Relaxed point defects in Nb3Ga2 (P4/mbm)

Each is one defect in a periodic cell, named by the atoms that it adds and removes. Nearby atoms may have rearranged, and its site needn't be the most stable one. Unless it was free, the lattice is the bulk crystal's, which may come from another functional.

Zn in place of one Nb atom (Ga24Nb35Zn), relaxed in r2SCAN:
60
Lattice="6.9039 6.9039 0 -6.9039 6.9039 0 0 0 10.534" pbc="T T T"
Ga 0.857 2.564 0.002
Nb -3.448 3.454 0.002
Ga -0.856 4.32 0.002
Ga 2.59 6.046 0.002
Ga -4.338 6.054 0.002
Nb 0.004 6.906 0.002
Ga -2.582 7.766 0.002
Ga 4.346 7.759 0.002
Ga 0.864 9.493 0.002
Nb -3.447 10.359 0.002
Ga -0.848 11.248 0.002
Nb -1.235 2.281 1.771
Nb 1.213 4.674 1.751
Nb -2.228 5.697 1.751
Nb 4.63 5.668 1.771
Nb -4.621 8.146 1.771
Nb 2.236 8.116 1.751
Nb -1.205 9.138 1.751
Nb 1.244 11.531 1.771
Ga 0.866 2.589 3.509
Nb -3.448 3.454 3.506
Ga -0.867 4.325 3.517
Ga -4.313 6.045 3.508
Ga 2.586 6.035 3.517
Nb -6.9 6.906 3.502
Nb 0.004 6.906 3.505
Ga -2.577 7.777 3.517
Ga 4.321 7.768 3.509
Ga 0.875 9.488 3.518
Nb -3.448 10.358 3.506
Ga -0.858 11.223 3.508
Nb -1.208 2.237 5.269
Nb 1.209 4.66 5.269
Nb -2.242 5.701 5.269
Nb 4.673 5.694 5.269
Nb -4.665 8.118 5.269
Nb 2.25 8.111 5.269
Nb -1.202 9.153 5.269
Nb 1.215 11.576 5.269
Ga 0.866 2.589 7.029
Nb -3.448 3.454 7.031
Ga -0.867 4.325 7.02
Ga -4.313 6.045 7.029
Ga 2.586 6.035 7.02
Nb -6.9 6.906 7.036
Nb 0.004 6.906 7.032
Ga -2.577 7.777 7.02
Ga 4.321 7.768 7.029
Ga 0.875 9.488 7.019
Nb -3.448 10.358 7.031
Ga -0.858 11.223 7.029
Nb -1.235 2.281 8.766
Nb 1.213 4.674 8.787
Nb -2.228 5.697 8.786
Nb 4.63 5.668 8.766
Nb -4.621 8.146 8.766
Nb 2.236 8.115 8.786
Nb -1.204 9.138 8.786
Nb 1.243 11.532 8.766
Zn -6.9 6.906 10.527
